Relaxed structures: Fm-3m BaF2(111) on P212121 BaSiO3(001)

6 cells of BaF2(111) on 4 of BaSiO3(001), with [10-1] along [100]; the film is strained by +5.0% and −1.4% in the plane and −1.3% along its normal. The learned potential PET-MAD placed the film on the substrate, for up to three pairs of terminations. DFT then relaxed up to 6 Å on each side of the interface, with the rest of the substrate held and the rest of the film rigid, and the same atoms of each slab alone.

The interface (60 Ba, 72 F, 72 O and 24 Si atoms), relaxed in r2SCAN+rVV10:
228
Lattice="4.5694 0 0 0 22.3061 0 0 0 51.2" pbc="T T F"
O 3.473 2.272 6.766
O 3.473 7.848 6.766
O 3.473 13.425 6.766
O 3.473 19.001 6.766
Ba 1.258 3.793 7.057
Ba 1.258 9.37 7.057
Ba 1.258 14.946 7.057
Ba 1.258 20.523 7.057
O 3.467 5.154 7.554
O 3.467 10.731 7.554
O 3.467 16.308 7.554
O 3.467 21.884 7.554
Si 3.771 1.128 7.823
Si 3.771 6.704 7.823
Si 3.771 12.281 7.823
Si 3.771 17.857 7.823
O 0.84 1.173 8.204
O 0.84 6.749 8.204
O 0.84 12.326 8.204
O 0.84 17.902 8.204
O 3.126 1.515 9.333
O 3.126 7.092 9.333
O 3.126 12.668 9.333
O 3.126 18.245 9.333
Si 1.502 1.656 9.652
Si 1.502 7.233 9.652
Si 1.502 12.809 9.652
Si 1.502 18.386 9.652
O 1.205 3.227 9.841
O 1.205 8.803 9.841
O 1.205 14.38 9.841
O 1.205 19.956 9.841
Ba 3.545 4.535 10.507
Ba 3.545 10.111 10.507
Ba 3.545 15.688 10.507
Ba 3.545 21.264 10.507
O 1.159 0.664 10.856
O 1.159 6.241 10.856
O 1.159 11.817 10.856
O 1.159 17.394 10.856
O 3.412 3.43 12.891
O 3.412 9.006 12.891
O 3.412 14.583 12.891
O 3.412 20.159 12.891
Ba 1.054 1.756 13.214
Ba 1.054 7.333 13.214
Ba 1.054 12.909 13.214
Ba 1.054 18.486 13.214
O 3.398 0.448 13.801
O 3.398 6.024 13.801
O 3.398 11.601 13.801
O 3.398 17.177 13.801
Si 3.098 4.471 14.064
Si 3.098 10.048 14.064
Si 3.098 15.624 14.064
Si 3.098 21.201 14.064
O 1.476 4.358 14.433
O 1.476 9.934 14.433
O 1.476 15.511 14.433
O 1.476 21.087 14.433
O 3.761 4.007 15.522
O 3.761 9.584 15.522
O 3.761 15.16 15.522
O 3.761 20.737 15.522
Si 0.814 3.893 15.891
Si 0.814 9.47 15.891
Si 0.814 15.046 15.891
Si 0.814 20.623 15.891
O 1.114 2.341 16.154
O 1.114 7.917 16.154
O 1.114 13.494 16.154
O 1.114 19.07 16.154
Ba 3.339 1.032 16.742
Ba 3.339 6.609 16.742
Ba 3.339 12.185 16.742
Ba 3.339 17.762 16.742
O 1.127 4.935 17.065
O 1.127 10.512 17.065
O 1.127 16.088 17.065
O 1.127 21.665 17.065
O 3.498 2.123 19.106
O 3.491 7.687 19.104
O 3.413 13.269 19.136
O 3.523 18.884 19.131
Ba 1.233 3.776 19.402
Ba 1.248 9.358 19.404
Ba 1.251 14.932 19.415
Ba 1.276 20.548 19.445
O 3.429 5.082 19.989
O 3.491 10.682 20.028
O 3.472 16.262 19.962
O 3.484 21.901 20.152
Si 3.77 6.625 20.265
Si 3.748 12.241 20.319
Si 3.811 17.799 20.272
Si 3.787 1.159 20.354
O 0.82 6.642 20.647
O 0.787 12.437 20.687
O 0.86 17.813 20.663
O 0.824 1.296 20.759
O 3.099 7.089 21.716
O 3.146 18.221 21.743
O 3.109 1.74 21.757
O 3.064 12.634 21.787
Si 1.462 7.229 22.078
O 1.177 8.803 22.127
Si 1.519 18.392 22.098
O 1.236 19.967 22.134
Si 1.445 12.762 22.201
Si 1.511 1.645 22.256
O 1.25 14.331 22.513
O 1.115 3.143 22.683
Ba 3.413 4.528 22.848
Ba 3.497 10.003 22.826
Ba 3.654 15.681 22.833
Ba 3.622 21.201 22.863
O 1.394 0.435 23.281
O 1.183 6.292 23.331
O 1.033 11.643 23.254
O 1.158 17.467 23.341
F 4.326 8.768 25.024
F 2.686 19.898 24.983
F 2.599 4.667 25.316
F 4.428 15.804 25.308
F 4.421 1.102 25.605
F 2.588 12.3 25.593
Ba 2.214 7.273 25.894
Ba 0.228 18.419 25.864
Ba 0.288 11.148 26.079
Ba 2.156 22.267 26.099
Ba 0.234 3.545 26.192
Ba 2.227 14.721 26.231
F 2.413 17.305 26.849
F 0.04 6.139 26.856
F 2.323 9.706 26.907
F 0.102 20.837 26.905
F 2.39 2.421 27.049
F 0.057 13.596 27.064
F 2.328 7.242 28.616
F 0.118 18.391 28.618
F 0.11 3.574 28.75
F 0.104 10.992 28.708
F 2.335 22.137 28.719
F 2.338 14.732 28.772
Ba 0.057 6.09 29.545
Ba 2.379 9.759 29.534
Ba 2.388 17.25 29.548
Ba 0.063 20.908 29.538
Ba 2.385 2.338 29.629
Ba 0.061 13.488 29.639
F 0.079 1.139 30.434
F 2.364 4.857 30.434
F 0.079 8.574 30.434
F 2.364 12.292 30.434
F 0.079 16.01 30.434
F 2.364 19.727 30.434
F 2.367 2.318 32.227
F 0.082 6.036 32.227
F 2.367 9.754 32.227
F 0.082 13.472 32.227
F 2.367 17.189 32.227
F 0.082 20.907 32.227
Ba 0.08 1.109 33.084
Ba 2.365 4.827 33.084
Ba 0.08 8.544 33.084
Ba 2.365 12.262 33.084
Ba 0.08 15.979 33.084
Ba 2.365 19.697 33.084
F 0.079 3.617 33.941
F 2.364 7.335 33.941
F 0.079 11.053 33.941
F 2.364 14.77 33.941
F 0.079 18.488 33.941
F 2.364 22.206 33.941
F 0.082 1.079 35.734
F 2.367 4.797 35.734
F 0.082 8.514 35.734
F 2.367 12.232 35.734
F 0.082 15.95 35.734
F 2.367 19.668 35.734
Ba 0.08 3.587 36.591
Ba 2.365 7.305 36.591
Ba 0.08 11.023 36.591
Ba 2.365 14.74 36.591
Ba 0.08 18.458 36.591
Ba 2.365 22.176 36.591
F 2.364 2.378 37.447
F 0.079 6.096 37.447
F 2.364 9.813 37.447
F 0.079 13.531 37.447
F 2.364 17.249 37.447
F 0.079 20.967 37.447
F 0.082 3.558 39.241
F 2.367 7.275 39.241
F 0.082 10.993 39.241
F 2.367 14.711 39.241
F 0.082 18.428 39.241
F 2.367 22.146 39.241
Ba 2.357 2.353 40.111
Ba 0.072 6.071 40.111
Ba 2.357 9.788 40.111
Ba 0.072 13.506 40.111
Ba 2.357 17.224 40.111
Ba 0.072 20.941 40.111
F 0.079 1.143 40.989
F 2.364 4.861 40.989
F 0.079 8.579 40.989
F 2.364 12.296 40.989
F 0.079 16.014 40.989
F 2.364 19.732 40.989
F 2.365 2.336 42.736
F 0.08 6.053 42.736
F 2.365 9.771 42.736
F 0.08 13.489 42.736
F 2.365 17.206 42.736
F 0.08 20.924 42.736
Ba 0.076 1.123 43.611
Ba 2.36 4.84 43.611
Ba 0.076 8.558 43.611
Ba 2.36 12.276 43.611
Ba 0.076 15.993 43.611
Ba 2.36 19.711 43.611
F 0.08 3.616 44.387
F 2.364 7.334 44.387
F 0.08 11.052 44.387
F 2.364 14.769 44.387
F 0.08 18.487 44.387
F 2.364 22.205 44.387

The strained slab of Fm-3m BaF2(111) alone (36 Ba and 72 F atoms), relaxed in r2SCAN+rVV10:
108
Lattice="4.5694 0 0 0 22.3061 0 0 0 33.6" pbc="T T F"
F 0.081 1.089 7.254
F 2.362 4.806 7.253
F 0.079 8.523 7.253
F 2.364 12.242 7.253
F 0.08 15.96 7.255
F 2.364 19.677 7.253
Ba 0.073 3.585 8.027
Ba 2.36 7.302 8.027
Ba 0.075 11.019 8.027
Ba 2.365 14.738 8.028
Ba 0.075 18.454 8.026
Ba 2.362 22.173 8.028
F 2.366 2.369 8.902
F 0.079 6.088 8.902
F 2.365 9.805 8.9
F 0.079 13.523 8.901
F 2.367 17.241 8.902
F 0.081 20.96 8.902
F 0.079 3.562 10.647
F 2.364 7.282 10.646
F 0.078 10.998 10.645
F 2.364 14.716 10.646
F 0.079 18.434 10.646
F 2.364 22.152 10.647
Ba 2.362 2.353 11.526
Ba 0.078 6.071 11.527
Ba 2.362 9.789 11.527
Ba 0.077 13.506 11.524
Ba 2.363 17.225 11.528
Ba 0.078 20.941 11.526
F 0.082 1.149 12.395
F 2.366 4.866 12.395
F 0.082 8.584 12.395
F 2.366 12.302 12.395
F 0.082 16.019 12.395
F 2.366 19.737 12.395
F 2.369 2.328 14.188
F 0.085 6.046 14.188
F 2.369 9.764 14.188
F 0.085 13.481 14.188
F 2.369 17.199 14.188
F 0.085 20.916 14.188
Ba 0.083 1.119 15.045
Ba 2.367 4.836 15.045
Ba 0.083 8.554 15.045
Ba 2.367 12.271 15.045
Ba 0.083 15.989 15.045
Ba 2.367 19.707 15.045
F 0.082 3.627 15.901
F 2.366 7.345 15.901
F 0.082 11.062 15.901
F 2.366 14.78 15.901
F 0.082 18.498 15.901
F 2.366 22.215 15.901
F 0.085 1.089 17.695
F 2.369 4.807 17.695
F 0.085 8.524 17.695
F 2.369 12.242 17.695
F 0.085 15.96 17.695
F 2.369 19.677 17.695
Ba 0.083 3.597 18.552
Ba 2.367 7.315 18.552
Ba 0.083 11.032 18.552
Ba 2.367 14.75 18.552
Ba 0.083 18.468 18.552
Ba 2.367 22.185 18.552
F 2.366 2.388 19.408
F 0.082 6.105 19.408
F 2.366 9.823 19.408
F 0.082 13.541 19.408
F 2.366 17.259 19.408
F 0.082 20.976 19.408
F 0.085 3.567 21.202
F 2.369 7.285 21.202
F 0.085 11.003 21.202
F 2.369 14.72 21.202
F 0.085 18.438 21.202
F 2.369 22.156 21.202
Ba 2.36 2.363 22.071
Ba 0.075 6.08 22.071
Ba 2.36 9.798 22.071
Ba 0.075 13.516 22.071
Ba 2.36 17.233 22.071
Ba 0.075 20.951 22.071
F 0.082 1.153 22.95
F 2.367 4.87 22.95
F 0.082 8.588 22.95
F 2.367 12.306 22.95
F 0.082 16.023 22.95
F 2.367 19.741 22.95
F 2.367 2.345 24.697
F 0.083 6.063 24.697
F 2.367 9.781 24.697
F 0.083 13.498 24.697
F 2.367 17.216 24.697
F 0.083 20.934 24.697
Ba 0.078 1.132 25.572
Ba 2.363 4.85 25.572
Ba 0.078 8.568 25.572
Ba 2.363 12.285 25.572
Ba 0.078 16.003 25.572
Ba 2.363 19.721 25.572
F 0.082 3.626 26.348
F 2.367 7.344 26.348
F 0.082 11.061 26.348
F 2.367 14.779 26.348
F 0.082 18.497 26.348
F 2.367 22.214 26.348
